Relaxed structures: In0.5Ga0.5P/In0.0625Al0.875Ga0.0625P on GaAs(001)

Each layer is strained to the substrate's lattice, and an alloy is one quasirandom cell.

Bulk In0.0625Al0.875Ga0.0625P, strained in its (001) plane (14 Al, 1 Ga, 1 In and 16 P atoms), relaxed in r2SCAN+rVV10:
32
Lattice="7.9917 0 0 0 7.9917 0 0 0 10.634" pbc="T T T"
Al 0 3.997 0.659
Al 3.996 3.997 0.665
Al -0.001 7.99 0.664
Al 3.997 7.99 0.67
P 1.997 0 1.99
P 5.995 0 1.994
P 2.009 3.995 1.966
P 5.983 3.996 1.969
Al 2.013 2.012 3.3
Al 5.979 2.013 3.299
Ga 2.011 5.979 3.298
Al 5.979 5.979 3.298
P 3.996 1.998 4.65
P 0 2.096 4.567
P -0.001 5.898 4.572
P 3.996 5.993 4.652
In 0.001 0.001 5.983
Al 3.994 0 5.984
Al 0.003 3.996 5.979
Al 3.994 3.995 5.981
P 1.999 3.996 7.314
P 5.994 3.997 7.311
P 2.095 0 7.397
P 5.895 0.001 7.396
Al 2.013 2.013 8.665
Al 5.979 2.014 8.665
Al 2.013 5.979 8.664
Al 5.979 5.98 8.664
P 0.001 1.997 9.97
P 3.995 2.009 9.996
P 0 5.994 9.968
P 3.996 5.983 9.993

A superlattice of the two layers (21 Al, 14 Ga, 13 In and 48 P atoms), relaxed in r2SCAN:
96
Lattice="7.9917 0 0 0 7.9917 0 0 0 32.9455" pbc="T T T"
Ga 4.008 4.012 0.625
Ga 7.973 4.017 0.63
Ga 4.012 7.968 0.648
In 7.971 7.979 0.695
P 1.998 3.999 1.903
P 2.119 0.003 2.035
P 5.985 4.078 1.98
P 5.867 7.899 2.113
In 2.046 2.045 3.502
In 5.953 2.034 3.499
Ga 5.948 5.946 3.458
In 2.034 5.953 3.498
P 7.869 5.988 4.831
P 0.003 1.992 4.966
P 4.112 5.882 4.959
P 4.002 2.111 5.095
Ga 4.04 4.039 6.444
In 7.955 4.033 6.432
In 7.946 7.944 6.436
In 4.034 7.954 6.439
P 2.107 4.106 7.8
P 5.889 4.001 7.918
P 1.995 7.878 7.919
P 5.989 0.004 8.037
In 2.035 2.034 9.273
Ga 5.953 2.039 9.292
Ga 2.039 5.952 9.267
Ga 5.962 5.961 9.278
P 0.003 5.88 10.526
P 7.884 2.118 10.636
P 4.003 5.986 10.649
P 4.103 2 10.76
Ga 4.029 4.03 12.028
Ga 7.953 4.039 12.003
Ga 4.04 7.952 12.023
In 7.959 7.958 11.975
P 1.989 4.003 13.269
P 2.09 7.99 13.336
P 5.997 4.111 13.398
P 5.914 7.877 13.464
In 2.012 2.018 14.832
In 5.984 2.013 14.841
In 2.008 5.979 14.845
Ga 5.98 5.979 14.875
P 4.085 5.988 16.308
P 7.9 5.994 16.29
P 0.004 1.997 16.374
P 3.995 2 16.392
Al 4.012 4.013 17.628
Al 7.974 4.013 17.634
Al 4.012 7.973 17.644
Al 7.974 7.973 17.637
P 2.009 4.016 18.918
P 1.997 7.97 18.945
P 5.981 3.999 18.959
P 5.994 7.987 18.986
Al 2.013 2.014 20.245
Al 5.978 2.014 20.28
Ga 2.012 5.977 20.279
Al 5.979 5.977 20.287
P 0.009 2.097 21.534
P 3.987 1.997 21.619
P 0.001 5.898 21.556
P 3.994 5.993 21.637
In 0.004 0.005 22.961
Al 3.991 0.002 22.962
Al 0.005 3.992 22.957
Al 3.992 3.992 22.958
P 1.999 3.995 24.294
P 5.993 3.995 24.288
P 2.097 0.001 24.38
P 5.894 0.002 24.375
Al 2.014 2.014 25.645
Al 5.977 2.014 25.645
Al 2.014 5.978 25.645
Al 5.978 5.978 25.644
P 0.002 1.999 26.946
P 0.002 5.993 26.949
P 3.994 2.01 26.975
P 3.994 5.982 26.978
Al 0.002 0.002 28.274
Al 3.994 0.002 28.284
Al 0.003 3.994 28.275
Al 3.994 3.994 28.285
P 1.995 0.009 29.608
P 5.997 0.003 29.597
P 2.006 3.986 29.592
P 5.987 3.992 29.581
Al 2.01 2.009 30.944
Al 5.984 2.01 30.911
Ga 2.008 5.983 30.904
Al 5.984 5.982 30.893
P 7.974 2.081 32.206
P 7.987 5.917 32.174
P 4 5.996 32.231
P 4.016 1.991 32.266
